Relaxed surfaces of HfNiBi (F-43m)

Miller indices refer to the conventional cell with roughly a = 6.2 Å. A slab's termination, or an adsorbate's site, needn't be the most stable one. Unless it was free, the lattice is the bulk crystal's, which may come from another functional.

A (110) slab (4 Bi, 4 Hf and 4 Ni atoms), relaxed in r2SCAN:
12
Lattice="4.3944 0 0 0 6.2146 0 0 0 21.5916" pbc="T T F"
Bi 0 3.149 7.238
Hf 0 0.054 7.591
Ni 2.197 1.488 7.668
Hf 2.197 3.104 9.609
Ni 0 4.658 9.662
Bi 2.197 6.191 9.775
Bi 0 3.084 11.817
Ni 2.197 1.551 11.93
Hf 0 6.211 11.983
Ni 0 4.595 13.923
Hf 2.197 3.161 14
Bi 2.197 0.041 14.354

A (110) slab with H added as an adsorbate (8 Bi, 1 H, 8 Hf and 8 Ni atoms), relaxed in r2SCAN with the first 12 atoms held:
25
Lattice="4.3944 6.2146 0 -4.3944 6.2146 0 0 0 21.5916" pbc="T T F"
Bi 0 3.149 5.988
Bi 0 9.363 5.988
Hf 0 0.054 6.341
Hf 0 6.269 6.341
Ni -2.197 7.703 6.418
Ni 2.197 7.703 6.418
Ni 0 4.658 8.412
Hf -2.197 9.318 8.359
Hf 2.197 9.318 8.359
Ni 0 10.873 8.412
Bi -2.197 6.191 8.525
Bi 2.197 6.191 8.525
Bi -0.001 3.085 10.554
Bi 0.002 9.298 10.556
Hf 0.004 6.21 10.745
Hf 4.391 6.212 10.72
Ni -2.195 7.768 10.691
Ni 2.196 7.764 10.694
Hf 2.218 3.17 12.741
Ni -0.001 4.598 12.701
Ni -0.012 10.792 12.674
Hf -2.207 3.165 12.751
Bi -2.231 6.279 13.088
Bi 2.216 6.27 13.106
H -0.252 3.392 13.742
